Relaxed point defects in Cu3PSe2S2 (Pmn21)

Each is one defect in a periodic cell, named by the atoms that it adds and removes. Nearby atoms may have rearranged, and its site needn't be the most stable one. Unless it was free, the lattice is the bulk crystal's, which may come from another functional.

In in place of one P atom (Cu24InP7S16Se16, charge -2), loosely relaxed in r2SCAN:
64
Lattice="7.3713 6.5077 -6.2372 7.3713 -6.5077 -6.2372 -7.3713 6.5077 -6.2372" pbc="T T T"
P 7.369 5.371 -15.612
S 5.637 4.405 -14.922
S 9.102 4.405 -14.92
Se 3.641 7.6 -14.763
Cu 1.867 4.249 -12.818
Cu 5.48 4.298 -12.671
Cu 9.256 4.3 -12.67
Cu 1.848 10.792 -12.687
Cu 0 1.125 -12.472
P 3.67 1.186 -12.532
Cu 7.371 1.156 -12.493
P 11.07 1.187 -12.531
P 3.675 7.668 -12.522
S 1.956 2.21 -11.86
Se -0.002 5.335 -11.923
S 5.371 2.199 -11.817
S 9.369 2.2 -11.818
Se 3.643 5.581 -11.751
S 1.958 8.696 -11.84
Se 7.368 5.337 -11.649
Se 0 11.878 -11.64
Cu -1.899 2.185 -9.611
Cu 1.892 2.184 -9.613
Cu 5.517 2.24 -9.574
Cu 9.225 2.242 -9.574
Cu -1.879 8.827 -9.599
Cu 1.876 8.829 -9.597
P 7.37 -1.197 -9.489
Cu 3.695 -1.124 -9.372
Cu 11.046 -1.123 -9.376
P 7.369 5.297 -9.392
In -0.002 5.362 -9.409
Cu 3.759 5.391 -9.356
S 5.643 -2.233 -8.827
S 9.097 -2.233 -8.824
Se 7.371 0.912 -8.752
Se -0.002 0.988 -8.695
S 5.663 4.316 -8.706
S 9.077 4.317 -8.705
S -1.99 4.199 -8.644
S 1.987 4.199 -8.648
Se -0.002 7.749 -8.615
Se 3.726 1.093 -8.526
Se -3.674 7.656 -8.544
Se 3.669 7.655 -8.543
Cu 5.5 -2.261 -6.583
Cu -1.894 4.22 -6.416
Cu 1.885 4.221 -6.423
Cu 5.523 4.283 -6.449
Cu -0.002 1.077 -6.288
Cu 7.372 1.113 -6.322
P 3.692 1.16 -6.286
S 5.414 -4.299 -5.622
S -1.963 2.132 -5.582
S 1.959 2.133 -5.586
S 5.411 2.187 -5.604
Se 3.725 -0.928 -5.513
Se -0.002 5.364 -5.51
Se -3.697 5.606 -5.52
Se 3.694 5.604 -5.524
Cu -1.825 2.148 -3.343
Cu 1.82 2.15 -3.347
Cu 3.611 -1.117 -3.118
Se -0.001 0.883 -2.401

In in place of one P atom (Cu24InP7S16Se16), loosely relaxed in r2SCAN:
64
Lattice="7.3713 6.5077 -6.2372 7.3713 -6.5077 -6.2372 -7.3713 6.5077 -6.2372" pbc="T T T"
P 7.37 5.382 -15.624
S 5.643 4.411 -14.917
S 9.097 4.412 -14.916
Se 3.634 7.602 -14.774
Cu 1.905 4.267 -12.822
Cu 5.452 4.317 -12.654
Cu 9.284 4.318 -12.652
Cu 1.852 10.803 -12.689
Cu 0 1.125 -12.457
Cu 7.37 1.132 -12.489
P 3.685 1.186 -12.522
P 11.055 1.188 -12.522
P 3.666 7.678 -12.524
Se -0.003 5.321 -11.954
S 1.964 2.207 -11.869
S 5.389 2.199 -11.825
S 9.351 2.199 -11.827
S 1.945 8.703 -11.841
Se 7.368 5.329 -11.674
Se 3.622 5.582 -11.733
Se 0 11.876 -11.658
Cu -1.899 2.172 -9.599
Cu 1.894 2.171 -9.6
Cu 5.528 2.236 -9.573
Cu 9.212 2.239 -9.575
Cu -1.854 8.828 -9.582
Cu 1.848 8.827 -9.582
P 7.371 -1.205 -9.483
Cu 3.69 -1.122 -9.361
Cu 11.05 -1.122 -9.362
P 7.369 5.31 -9.405
In -0.001 5.352 -9.426
Cu 3.749 5.396 -9.324
S 5.638 -2.243 -8.844
S 9.103 -2.242 -8.842
Se 7.372 0.907 -8.747
Se -0.002 0.999 -8.697
S 1.986 4.189 -8.65
S 5.654 4.32 -8.716
S 9.085 4.321 -8.717
S -1.988 4.19 -8.648
Se -3.653 7.666 -8.563
Se -0.003 7.728 -8.612
Se 3.648 7.666 -8.564
Se 3.733 1.095 -8.537
Cu 5.461 -2.24 -6.586
Cu 5.517 4.298 -6.451
Cu -1.904 4.237 -6.419
Cu 1.9 4.236 -6.421
Cu -0.002 1.069 -6.285
Cu 7.37 1.101 -6.287
P 3.704 1.172 -6.287
S 5.406 -4.301 -5.631
S -1.965 2.129 -5.593
S 1.962 2.129 -5.595
S 5.424 2.197 -5.603
Se 3.745 -0.925 -5.496
Se -0.001 5.336 -5.514
Se -3.697 5.601 -5.52
Se 3.695 5.602 -5.52
Cu -1.829 2.125 -3.346
Cu 1.824 2.127 -3.348
Cu 3.62 -1.113 -3.089
Se -0.001 0.895 -2.393

In in place of one P atom (Cu24InP7S16Se16, charge +2, atomic moments summing to 1.7 μB), loosely relaxed in r2SCAN:
64
Lattice="7.3713 6.5077 -6.2372 7.3713 -6.5077 -6.2372 -7.3713 6.5077 -6.2372" pbc="T T T"
P 7.368 5.388 -15.635
S 5.652 4.414 -14.907
S 9.087 4.419 -14.906
Se 3.635 7.6 -14.782
Cu 1.914 4.275 -12.805
Cu 1.857 10.804 -12.685
Cu 5.456 4.319 -12.641
Cu 9.283 4.32 -12.641
Cu 7.371 1.113 -12.49
P 3.685 1.19 -12.522
P 11.053 1.191 -12.521
P 3.663 7.683 -12.528
Se -0.005 5.339 -11.975
S 1.962 2.199 -11.866
S 5.388 2.196 -11.825
S 9.353 2.198 -11.825
S 1.942 8.696 -11.839
Se 7.37 5.336 -11.678
Se 3.625 5.573 -11.728
Se 0 11.866 -11.668
Cu -1.903 2.174 -9.59
Cu 1.894 2.174 -9.592
Cu 5.527 2.232 -9.569
Cu 9.212 2.234 -9.57
Cu -1.857 8.843 -9.569
Cu 1.85 8.843 -9.565
P 7.369 -1.21 -9.477
Cu 3.685 -1.12 -9.358
Cu 11.058 -1.122 -9.356
In 0 5.339 -9.446
P 7.37 5.306 -9.408
Cu 3.75 5.39 -9.335
S 5.638 -2.24 -8.838
S 9.102 -2.237 -8.836
Se 7.371 0.917 -8.768
Se -0.002 1.014 -8.694
S 5.658 4.315 -8.714
S 9.083 4.316 -8.713
S -1.992 4.19 -8.637
S 1.993 4.189 -8.641
Se -3.648 7.661 -8.572
Se -0.003 7.746 -8.607
Se 3.644 7.66 -8.571
Se 3.728 1.096 -8.546
Cu 5.445 -2.232 -6.568
Cu -1.91 4.241 -6.411
Cu 1.911 4.241 -6.414
Cu 5.511 4.297 -6.448
Cu -0.002 1.068 -6.29
Cu 7.372 1.116 -6.332
P 3.706 1.178 -6.29
Cu 7.372 -5.402 -6.237
S 5.408 -4.311 -5.629
S -1.967 2.126 -5.596
S 1.964 2.126 -5.597
S 5.43 2.189 -5.604
Se 3.74 -0.932 -5.49
Se 0.002 5.323 -5.518
Se -3.698 5.595 -5.525
Se 3.698 5.597 -5.523
Cu -1.833 2.124 -3.343
Cu 1.826 2.126 -3.344
Cu 3.621 -1.118 -3.097
Se -0.002 0.902 -2.406

In in place of one P atom (Cu24InP7S16Se16, charge -1, atomic moments summing to 0.8 μB), loosely relaxed in r2SCAN:
64
Lattice="7.3713 6.5077 -6.2372 7.3713 -6.5077 -6.2372 -7.3713 6.5077 -6.2372" pbc="T T T"
P 7.373 5.376 -15.621
S 5.642 4.406 -14.921
S 9.106 4.409 -14.92
Se 3.641 7.598 -14.773
Cu 1.888 4.25 -12.83
Cu 5.464 4.306 -12.664
Cu 9.278 4.309 -12.662
Cu 1.849 10.794 -12.688
Cu 0.002 1.123 -12.467
Cu 7.373 1.141 -12.489
P 3.683 1.183 -12.528
P 11.062 1.183 -12.53
P 3.674 7.671 -12.53
S 1.964 2.204 -11.87
Se 0.001 5.327 -11.945
S 5.385 2.197 -11.822
S 9.362 2.198 -11.823
S 1.953 8.696 -11.847
Se 7.371 5.329 -11.667
Se 3.631 5.579 -11.746
Se 0.001 11.875 -11.65
Cu -1.898 2.18 -9.613
Cu 1.898 2.178 -9.614
Cu 5.524 2.241 -9.574
Cu 9.221 2.242 -9.575
Cu -1.861 8.824 -9.59
Cu 1.871 8.83 -9.594
P 7.373 -1.203 -9.497
Cu 3.7 -1.124 -9.375
Cu 11.05 -1.126 -9.376
P 7.373 5.301 -9.404
In 0.005 5.355 -9.423
Cu 3.768 5.386 -9.347
S 5.646 -2.241 -8.842
S 9.102 -2.241 -8.841
Se 7.372 0.905 -8.76
Se 0.002 0.993 -8.703
S -1.986 4.197 -8.653
S 1.991 4.197 -8.657
S 5.668 4.316 -8.708
S 9.081 4.318 -8.71
Se -3.653 7.653 -8.557
Se 0.005 7.735 -8.613
Se 3.66 7.652 -8.56
Se 3.735 1.092 -8.534
Cu 5.483 -2.256 -6.593
Cu -1.892 4.22 -6.425
Cu 1.89 4.219 -6.431
Cu 5.523 4.284 -6.448
Cu 0.003 1.07 -6.295
Cu 7.373 1.105 -6.319
P 3.7 1.164 -6.291
S 5.411 -4.304 -5.632
S -1.96 2.125 -5.59
S 1.965 2.127 -5.59
S 5.422 2.186 -5.606
Se 3.744 -0.928 -5.509
Se 0.001 5.346 -5.52
Se -3.691 5.6 -5.528
Se 3.695 5.6 -5.53
Cu -1.822 2.131 -3.348
Cu 1.829 2.131 -3.346
Cu 3.612 -1.12 -3.108
Se 0.003 0.887 -2.4

In in place of one P atom (Cu24InP7S16Se16, charge +1, atomic moments summing to 0.8 μB), loosely relaxed in r2SCAN:
64
Lattice="7.3713 6.5077 -6.2372 7.3713 -6.5077 -6.2372 -7.3713 6.5077 -6.2372" pbc="T T T"
P 7.375 5.382 -15.626
S 5.653 4.413 -14.916
S 9.098 4.414 -14.917
Se 3.635 7.595 -14.784
Cu 1.918 4.268 -12.82
Cu 5.455 4.317 -12.651
Cu 9.289 4.318 -12.651
Cu 1.857 10.81 -12.688
Cu 0.002 1.11 -12.467
Cu 7.371 1.12 -12.483
P 3.689 1.186 -12.527
P 11.058 1.186 -12.527
P 3.665 7.68 -12.535
Se 0 5.332 -11.979
S 1.969 2.197 -11.871
S 1.947 8.701 -11.851
S 5.388 2.196 -11.828
S 9.358 2.197 -11.829
Se 7.372 5.334 -11.679
Se 3.626 5.574 -11.729
Se 0.002 11.869 -11.66
Cu -1.9 2.169 -9.601
Cu 1.899 2.168 -9.601
Cu 5.532 2.234 -9.575
Cu 9.214 2.236 -9.575
Cu -1.854 8.836 -9.578
Cu 1.86 8.836 -9.58
P 7.374 -1.211 -9.491
Cu 3.696 -1.126 -9.365
Cu 11.054 -1.129 -9.362
In 0.004 5.333 -9.434
P 7.372 5.303 -9.411
Cu 3.758 5.381 -9.343
S 5.65 -2.242 -8.845
S 9.098 -2.243 -8.843
Se 7.375 0.908 -8.761
Se 0.001 1.002 -8.707
S 5.662 4.312 -8.715
S 9.085 4.316 -8.716
S -1.987 4.185 -8.649
S 1.993 4.184 -8.648
Se -3.643 7.656 -8.571
Se 0.003 7.746 -8.601
Se 3.645 7.654 -8.572
Se 3.738 1.09 -8.546
Cu 5.45 -2.237 -6.584
Cu 5.516 4.302 -6.451
Cu -1.904 4.234 -6.422
Cu 1.907 4.233 -6.421
Cu 0.003 1.069 -6.302
Cu 7.373 1.116 -6.318
P 3.71 1.172 -6.298
S 5.407 -4.31 -5.634
S -1.965 2.119 -5.598
S 1.97 2.12 -5.598
S 5.428 2.193 -5.611
Se 3.749 -0.933 -5.49
Se 0.002 5.321 -5.527
Se -3.689 5.596 -5.53
Se 3.693 5.596 -5.528
Cu -1.828 2.121 -3.346
Cu 1.829 2.121 -3.347
Cu 3.621 -1.124 -3.102
Se 0.002 0.895 -2.403

Ru in place of one P atom (Cu24P7RuS16Se16, charge -3), loosely relaxed in r2SCAN:
64
Lattice="7.3713 6.5077 -6.2372 7.3713 -6.5077 -6.2372 -7.3713 6.5077 -6.2372" pbc="T T T"
P 7.371 5.225 -15.557
S 5.418 4.366 -14.932
S 9.325 4.366 -14.932
Se 3.653 7.687 -14.794
Cu 1.828 4.296 -12.762
Cu 5.411 4.294 -12.688
Cu 9.328 4.295 -12.688
Cu 1.832 10.778 -12.696
Cu 7.372 1.137 -12.595
P 3.668 1.174 -12.547
P 11.074 1.175 -12.546
P 3.685 7.687 -12.521
S 1.962 2.192 -11.862
S 9.357 2.18 -11.851
S 5.385 2.179 -11.85
S 1.96 8.686 -11.834
Se 0.001 5.329 -11.667
Se 7.37 5.317 -11.711
Se 3.638 5.619 -11.712
Se 0 11.869 -11.648
Cu -1.846 2.182 -9.601
Cu 1.846 2.181 -9.602
Cu 5.592 2.189 -9.61
Cu 9.151 2.19 -9.61
Cu -1.851 8.811 -9.564
Cu 1.848 8.81 -9.564
P 7.371 -1.34 -9.394
Cu 3.691 -1.006 -9.438
Cu 11.053 -1.004 -9.438
P 7.371 5.326 -9.441
Cu -3.743 5.307 -9.302
Ru 0.001 5.303 -9.279
Cu 3.743 5.308 -9.302
S 5.409 -2.207 -8.752
S 9.336 -2.208 -8.753
Se 0 0.94 -8.705
Se 7.372 0.862 -8.711
S -1.887 4.23 -8.713
S 1.888 4.229 -8.716
S 5.672 4.298 -8.727
S 9.071 4.298 -8.727
Se -0.002 7.588 -8.725
Se 3.718 1.179 -8.556
Se -3.647 7.579 -8.561
Se 3.645 7.579 -8.561
Cu 5.542 -2.209 -6.523
Cu -1.846 4.223 -6.495
Cu 1.843 4.225 -6.497
Cu 5.538 4.27 -6.458
Cu 7.373 -5.424 -6.28
Cu 7.37 1.027 -6.312
Cu -0.001 1.086 -6.318
P 3.686 1.179 -6.284
S 5.408 -4.317 -5.624
S -1.957 2.158 -5.572
S 1.957 2.159 -5.577
S 5.411 2.178 -5.595
Se -3.683 5.588 -5.57
Se 3.681 5.588 -5.57
Se 3.731 -0.89 -5.475
Se -0.002 5.373 -5.492
Cu -1.896 2.205 -3.315
Cu 1.896 2.206 -3.32
Se 0.001 0.938 -2.456

Ru in place of one P atom (Cu24P7RuS16Se16, charge -1), relaxed in r2SCAN:
64
Lattice="7.3713 6.5077 -6.2372 7.3713 -6.5077 -6.2372 -7.3713 6.5077 -6.2372" pbc="T T T"
P 7.368 5.366 -15.632
S 5.656 4.355 -14.941
S 9.08 4.356 -14.939
Se 3.657 7.612 -14.781
Cu 1.783 4.317 -12.737
Cu 5.479 4.297 -12.683
Cu 9.239 4.297 -12.682
Cu 1.85 10.792 -12.685
Cu 7.369 1.174 -12.57
P 3.67 1.195 -12.532
P 11.066 1.195 -12.532
P 3.685 7.689 -12.53
S 1.963 2.218 -11.854
S 5.389 2.196 -11.829
S 9.347 2.196 -11.829
Se 3.648 5.598 -11.764
S 1.96 8.69 -11.848
Se 7.362 5.355 -11.664
Se -0.003 11.882 -11.654
Se -0.005 5.363 -11.614
Cu -1.893 2.225 -9.592
Cu 1.885 2.22 -9.595
Cu 5.527 2.235 -9.573
Cu 9.211 2.235 -9.574
Cu -1.808 8.777 -9.588
Cu 1.802 8.78 -9.59
P 7.369 -1.18 -9.46
Cu 3.687 -1.133 -9.36
Cu 11.052 -1.133 -9.359
P 7.365 5.325 -9.409
Cu 3.744 5.392 -9.348
Ru -0.007 5.245 -9.248
S 5.651 -2.199 -8.753
S 9.086 -2.199 -8.751
Se 7.369 0.916 -8.685
Se -0.004 0.983 -8.688
S -1.932 4.26 -8.697
S 1.918 4.257 -8.702
S 5.646 4.327 -8.709
S 9.084 4.326 -8.708
Se -0.003 7.515 -8.693
Se -3.657 7.664 -8.56
Se 3.65 7.669 -8.56
Se 3.709 1.105 -8.543
Cu 5.58 -2.19 -6.503
Cu 1.887 4.249 -6.484
Cu -1.884 4.252 -6.478
Cu 5.517 4.283 -6.448
Cu 7.365 1.044 -6.262
Cu -0.004 1.1 -6.272
P 3.679 1.18 -6.293
Cu 7.37 -5.382 -6.235
S 5.401 -4.291 -5.616
S -1.961 2.171 -5.582
S 1.955 2.17 -5.585
S 5.404 2.182 -5.609
Se 3.708 -0.913 -5.532
Se 0.001 5.375 -5.484
Se -3.691 5.609 -5.528
Se 3.687 5.609 -5.527
Cu -1.845 2.199 -3.334
Cu 1.842 2.199 -3.336
Cu 3.612 -1.12 -3.118
Se -0.002 0.91 -2.409

Ru in place of one P atom (Cu24P7RuS16Se16, charge +1), relaxed in r2SCAN:
64
Lattice="7.3713 6.5077 -6.2372 7.3713 -6.5077 -6.2372 -7.3713 6.5077 -6.2372" pbc="T T T"
P 7.362 5.364 -15.657
S 5.65 4.36 -14.958
S 9.069 4.354 -14.951
Se 3.659 7.627 -14.797
Cu 1.788 4.333 -12.734
Cu 5.464 4.322 -12.699
Cu 9.246 4.322 -12.691
Cu 1.848 10.795 -12.692
Cu 7.366 1.172 -12.573
Cu 0 1.127 -12.473
P 3.68 1.207 -12.529
P 11.047 1.205 -12.534
P 3.661 7.707 -12.548
S 1.942 8.695 -11.854
S 1.959 2.215 -11.85
S 5.394 2.213 -11.838
S 9.334 2.211 -11.84
Se 3.627 5.586 -11.782
Se 7.356 5.355 -11.684
Se -0.006 11.881 -11.668
Se -0.01 5.396 -11.597
Cu -1.879 2.242 -9.581
Cu 1.851 2.238 -9.567
Cu 5.531 2.238 -9.578
Cu 9.199 2.239 -9.581
Cu -1.788 8.777 -9.57
Cu 1.769 8.773 -9.572
P 7.362 -1.183 -9.455
Cu 3.69 -1.125 -9.367
Cu 11.028 -1.12 -9.383
P 7.361 5.328 -9.416
Cu 3.754 5.425 -9.381
Ru -0.01 5.185 -9.264
S 5.651 -2.205 -8.758
S 9.073 -2.205 -8.76
Se 7.365 0.918 -8.69
Se -0.014 0.971 -8.692
S -1.97 4.282 -8.711
S 1.948 4.281 -8.703
S 5.643 4.333 -8.723
S 9.078 4.331 -8.719
Se -0.01 7.445 -8.688
Se 3.697 1.121 -8.558
Se -3.651 7.688 -8.572
Se 3.632 7.683 -8.577
Cu 5.566 -2.173 -6.495
Cu -1.901 4.264 -6.487
Cu 1.869 4.261 -6.475
Cu 5.515 4.291 -6.46
Cu -0.014 1.089 -6.29
Cu 7.354 1.066 -6.278
P 3.691 1.198 -6.31
S 5.399 -4.296 -5.622
S -1.977 2.162 -5.612
S 1.953 2.156 -5.616
S 5.406 2.192 -5.614
Se 3.723 -0.923 -5.541
Se -0.014 5.374 -5.474
Se -3.705 5.616 -5.538
Se 3.688 5.613 -5.548
Cu -1.839 2.182 -3.356
Cu 1.824 2.183 -3.362
Cu 3.589 -1.076 -3.135
Se -0.007 0.915 -2.411

Ru in place of one P atom (Cu24P7RuS16Se16, charge +3), loosely relaxed in r2SCAN:
64
Lattice="7.3713 6.5077 -6.2372 7.3713 -6.5077 -6.2372 -7.3713 6.5077 -6.2372" pbc="T T T"
P 7.367 5.368 -15.643
S 5.654 4.378 -14.937
S 9.076 4.364 -14.941
Se 3.64 7.608 -14.797
Cu 1.838 4.347 -12.722
Cu 5.505 4.312 -12.677
Cu 9.274 4.313 -12.678
Cu 1.85 10.781 -12.686
Cu 0.005 1.117 -12.476
Cu 7.359 1.147 -12.511
P 3.673 1.225 -12.532
P 11.073 1.199 -12.544
P 3.664 7.687 -12.546
S 1.954 2.222 -11.851
S 9.353 2.189 -11.86
S 5.395 2.204 -11.832
Se 3.661 5.574 -11.766
S 1.94 8.68 -11.82
Se 7.388 5.352 -11.678
Se -0.001 11.88 -11.669
Se -0.014 5.361 -11.61
Cu -1.9 2.229 -9.551
Cu 1.846 2.248 -9.557
Cu 5.529 2.238 -9.571
Cu 9.163 2.185 -9.615
Cu -1.821 8.811 -9.56
Cu 1.785 8.767 -9.524
P 7.365 -1.207 -9.437
Cu 11.039 -1.125 -9.443
P 7.402 5.319 -9.407
Cu 3.799 5.42 -9.352
Cu 3.692 -1.126 -9.346
Ru 0.002 5.254 -9.28
S 9.084 -2.205 -8.754
S 5.655 -2.217 -8.747
Se 7.352 0.903 -8.679
Se -0.011 0.977 -8.682
S -1.892 4.259 -8.665
S 1.957 4.318 -8.743
S 5.69 4.326 -8.713
S 9.099 4.288 -8.72
Se -0.019 7.487 -8.661
Se 3.693 1.132 -8.552
Se -3.641 7.666 -8.564
Se 3.673 7.682 -8.581
Cu 5.517 -2.181 -6.475
Cu 1.811 4.28 -6.517
Cu -2.018 4.294 -6.431
Cu 5.521 4.286 -6.44
Cu -0.001 1.083 -6.274
Cu 7.391 1.057 -6.268
P 3.696 1.194 -6.304
S 5.413 -4.314 -5.602
S -1.985 2.156 -5.623
S 1.969 2.176 -5.619
S 5.431 2.17 -5.592
Se 3.673 5.571 -5.582
Se 3.724 -0.924 -5.512
Se -0.051 5.341 -5.469
Se -3.758 5.628 -5.497
Cu -1.787 2.172 -3.372
Cu 1.852 2.181 -3.362
Cu 3.64 -1.117 -3.091
Se 0.027 0.911 -2.405

Ru in place of one P atom (Cu24P7RuS16Se16, charge -2, atomic moments summing to 0.9 μB), loosely relaxed in r2SCAN:
64
Lattice="7.3713 6.5077 -6.2372 7.3713 -6.5077 -6.2372 -7.3713 6.5077 -6.2372" pbc="T T T"
P 7.369 5.365 -15.623
S 5.646 4.381 -14.917
S 9.091 4.379 -14.915
Se 3.647 7.605 -14.791
Cu 1.713 4.288 -12.666
Cu 5.468 4.31 -12.65
Cu 9.268 4.311 -12.65
Cu 1.926 10.821 -12.656
Cu 7.371 1.264 -12.6
P 3.679 1.192 -12.516
P 11.054 1.192 -12.524
Cu -0.012 7.468 -12.461
P 3.685 7.678 -12.539
S 1.942 2.165 -11.856
S 1.97 8.681 -11.872
S 5.389 2.204 -11.804
S 9.347 2.203 -11.806
Se 3.616 5.586 -11.776
Se 7.369 5.361 -11.652
Se -0.011 11.822 -11.646
Se -0.021 5.344 -11.448
P 7.361 -1.194 -9.578
Cu 1.891 2.147 -9.611
Cu -1.889 2.175 -9.611
Cu -1.87 8.833 -9.618
Cu 1.862 8.838 -9.629
Cu 5.598 2.213 -9.545
Cu 9.15 2.215 -9.546
P 7.381 5.326 -9.386
Cu 3.843 5.45 -9.393
Cu 3.737 -1.179 -9.3
Cu 10.993 -1.176 -9.309
Ru 0.088 5.267 -8.95
S -1.98 4.24 -8.811
S 2.085 4.21 -8.828
Se 0.007 7.638 -8.771
S 5.657 -2.216 -8.668
S 9.061 -2.201 -8.662
Se -0.006 0.988 -8.671
S 5.672 4.323 -8.695
S 9.091 4.325 -8.691
Se 7.375 0.888 -8.611
Se 3.735 1.092 -8.552
Se -3.651 7.665 -8.559
Se 3.643 7.675 -8.568
Cu -2.073 4.137 -6.592
Cu 1.99 4.18 -6.6
Cu 5.656 -2.213 -6.436
Cu 5.425 4.31 -6.429
Se -0.056 5.373 -6.429
Cu 7.366 -5.455 -6.253
P 3.669 1.176 -6.302
Cu -0.002 1.12 -6.245
S 5.417 -4.342 -5.62
S -1.966 2.168 -5.574
S 1.95 2.193 -5.584
S 5.389 2.176 -5.63
Se 3.742 -0.912 -5.531
Se -3.632 5.609 -5.474
Se 3.606 5.602 -5.493
Cu -1.848 2.227 -3.326
Cu 1.85 2.243 -3.329
Cu 3.578 -1.082 -3.133
Se 0.003 0.915 -2.421

Ru in place of one P atom (Cu24P7RuS16Se16, atomic moments summing to 0.9 μB), relaxed in r2SCAN:
64
Lattice="7.3713 6.5077 -6.2372 7.3713 -6.5077 -6.2372 -7.3713 6.5077 -6.2372" pbc="T T T"
P 7.368 5.358 -15.639
S 5.658 4.349 -14.941
S 9.08 4.349 -14.941
Se 3.66 7.616 -14.785
Cu 1.783 4.32 -12.732
Cu 5.479 4.304 -12.681
Cu 9.244 4.304 -12.682
Cu 1.847 10.794 -12.686
Cu 7.369 1.173 -12.568
P 3.677 1.2 -12.527
P 11.059 1.2 -12.528
P 3.675 7.695 -12.534
S 1.962 2.213 -11.846
S 5.394 2.201 -11.83
S 9.342 2.2 -11.832
Se 3.64 5.59 -11.772
S 1.955 8.693 -11.848
Se 7.364 5.355 -11.669
Se -0.003 11.883 -11.655
Se -0.004 5.387 -11.596
Cu -1.881 2.23 -9.577
Cu 1.867 2.227 -9.573
Cu 5.53 2.234 -9.573
Cu 9.209 2.234 -9.575
Cu -1.792 8.772 -9.576
Cu 1.781 8.77 -9.578
P 7.369 -1.182 -9.453
Cu 3.69 -1.132 -9.362
Cu 11.05 -1.133 -9.362
P 7.367 5.328 -9.41
Cu 3.762 5.411 -9.364
Ru -0.004 5.191 -9.251
S 5.655 -2.202 -8.751
S 9.083 -2.202 -8.751
Se 7.369 0.916 -8.684
Se -0.006 0.97 -8.682
S -1.957 4.269 -8.701
S 1.948 4.268 -8.701
S 5.652 4.327 -8.712
S 9.082 4.326 -8.711
Se -0.005 7.457 -8.688
Se -3.648 7.674 -8.562
Se 3.64 7.675 -8.563
Se 3.705 1.11 -8.548
Cu 5.581 -2.186 -6.496
Cu -1.886 4.255 -6.478
Cu 1.878 4.256 -6.476
Cu 5.52 4.286 -6.45
Cu -0.004 1.095 -6.272
Cu 7.366 1.061 -6.267
P 3.689 1.186 -6.298
Cu 7.371 -5.383 -6.236
S 5.403 -4.296 -5.611
S -1.965 2.164 -5.593
S 1.958 2.164 -5.596
S 5.408 2.186 -5.608
Se 3.719 -0.92 -5.536
Se -0.004 5.376 -5.474
Se -3.696 5.612 -5.533
Se 3.691 5.611 -5.533
Cu -1.846 2.193 -3.341
Cu 1.841 2.193 -3.344
Cu 3.598 -1.098 -3.127
Se -0.002 0.914 -2.41

Ru in place of one P atom (Cu24P7RuS16Se16, charge +2, atomic moments summing to 0.9 μB), loosely relaxed in r2SCAN:
64
Lattice="7.3713 6.5077 -6.2372 7.3713 -6.5077 -6.2372 -7.3713 6.5077 -6.2372" pbc="T T T"
P 7.363 5.374 -15.668
S 5.646 4.378 -14.967
S 9.071 4.367 -14.958
Se 3.643 7.641 -14.807
Cu 1.82 4.336 -12.74
Cu 5.474 4.325 -12.714
Cu 9.239 4.323 -12.7
Cu 1.848 10.784 -12.692
P 11.058 1.199 -12.55
P 3.661 7.698 -12.56
P 3.668 1.203 -12.542
Cu 7.358 1.155 -12.531
S 1.952 2.214 -11.857
S 5.383 2.216 -11.86
S 9.341 2.209 -11.867
Se 3.64 5.578 -11.784
S 1.928 8.68 -11.848
Se 7.357 5.362 -11.692
Se -0.004 11.873 -11.676
Se -0.014 5.371 -11.625
Cu -1.889 2.246 -9.587
Cu 1.853 2.244 -9.569
Cu 5.545 2.232 -9.606
Cu 9.167 2.223 -9.618
Cu -1.823 8.797 -9.566
Cu 1.79 8.786 -9.572
P 7.36 -1.197 -9.464
Cu 3.693 -1.113 -9.372
Cu 11.021 -1.106 -9.394
P 7.362 5.327 -9.422
Cu 3.761 5.416 -9.378
Ru -0.011 5.253 -9.296
S 5.65 -2.21 -8.763
S 9.072 -2.209 -8.768
Se 7.359 0.9 -8.698
Se -0.016 0.981 -8.701
S -1.941 4.292 -8.725
S 1.924 4.298 -8.73
S 5.653 4.32 -8.725
S 9.068 4.312 -8.723
Se -0.015 7.49 -8.687
Se 3.704 1.133 -8.565
Se -3.671 7.679 -8.583
Se 3.646 7.677 -8.59
Cu 5.518 -2.17 -6.495
Cu -1.924 4.274 -6.496
Cu 1.908 4.27 -6.501
Cu 5.521 4.274 -6.456
Cu -0.01 1.091 -6.303
Cu 7.361 1.068 -6.292
P 3.691 1.19 -6.319
Cu 7.37 -5.395 -6.24
S 5.405 -4.298 -5.631
S -1.982 2.162 -5.632
S 1.963 2.162 -5.633
S 5.424 2.172 -5.603
Se 3.704 5.61 -5.556
Se 3.704 -0.928 -5.534
Se -0.007 5.342 -5.483
Se -3.714 5.615 -5.542
Cu -1.833 2.183 -3.377
Cu 1.808 2.18 -3.379
Cu 3.586 -1.093 -3.125
Se -0.01 0.912 -2.418
